Relaxed crystal structures

Fe2Pt5Al (P4/mmm), relaxed in r2SCAN:
{"group": "P4/mmm", "cell": {"a": 3.907, "c": 7.541}, "sites": [["Al", "1a", 0, 0, 0], ["Pt", "1c", 0.5, 0.5, 0], ["Pt", "4i", 0, 0.5, 0.2651], ["Fe", "1b", 0, 0, 0.5], ["Fe", "1d", 0.5, 0.5, 0.5]]}

HfFe2Pt5 (P4/mmm), relaxed in r2SCAN:
{"group": "P4/mmm", "cell": {"a": 3.945, "c": 7.708}, "sites": [["Hf", "1a", 0, 0, 0], ["Pt", "1c", 0.5, 0.5, 0], ["Pt", "4i", 0, 0.5, 0.2652], ["Fe", "1b", 0, 0, 0.5], ["Fe", "1d", 0.5, 0.5, 0.5]]}

HfFe2Pt5 (I4/mmm), relaxed in r2SCAN:
{"group": "I4/mmm", "cell": {"a": 3.944, "c": 15.483}, "sites": [["Hf", "2a", 0, 0, 0], ["Pt", "2b", 0, 0, 0.5], ["Pt", "8g", 0, 0.5, 0.1322], ["Fe", "4e", 0, 0, 0.2517]]}

HfFe2Pd5 (I4/mmm), relaxed in r2SCAN:
{"group": "I4/mmm", "cell": {"a": 3.93, "c": 15.374}, "sites": [["Hf", "2a", 0, 0, 0], ["Pd", "2b", 0, 0, 0.5], ["Pd", "8g", 0, 0.5, 0.1317], ["Fe", "4e", 0, 0, 0.251]]}

Fe2Pt5Al (Cmmm), relaxed in r2SCAN:
{"group": "Cmmm", "cell": {"a": 7.972, "b": 7.372, "c": 3.924}, "sites": [["Al", "2a", 0, 0, 0], ["Pt", "2b", 0.5, 0, 0], ["Fe", "4h", 0.2757, 0, 0.5], ["Pt", "4e", 0.25, 0.25, 0], ["Pt", "4j", 0, 0.2194, 0.5]]}

Fe3Pt8Al (P2/m), relaxed in r2SCAN:
{"group": "P2/m", "cell": {"a": 5.448, "b": 3.92, "c": 8.715, "beta": 110.79}, "sites": [["Al", "1a", 0, 0, 0], ["Fe", "2n", 0.1963, 0.5, 0.8214], ["Fe", "1h", 0.5, 0.5, 0.5], ["Pt", "2m", 0.3541, 0, 0.6639], ["Pt", "1d", 0.5, 0, 0], ["Pt", "2m", 0.1377, 0, 0.3187], ["Pt", "2n", 0.2899, 0.5, 0.1451], ["Pt", "1f", 0, 0.5, 0.5]]}

Fe3Pt8Al (C2/m), relaxed in r2SCAN:
{"group": "C2/m", "cell": {"a": 7.876, "b": 7.865, "c": 5.931, "beta": 109.38}, "sites": [["Al", "2a", 0, 0, 0], ["Fe", "2b", 0, 0.5, 0], ["Fe", "4e", 0.25, 0.25, 0], ["Pt", "4i", 0.3271, 0, 0.3096], ["Pt", "4i", 0.8287, 0, 0.3119], ["Pt", "8j", 0.078, 0.2493, 0.311]]}
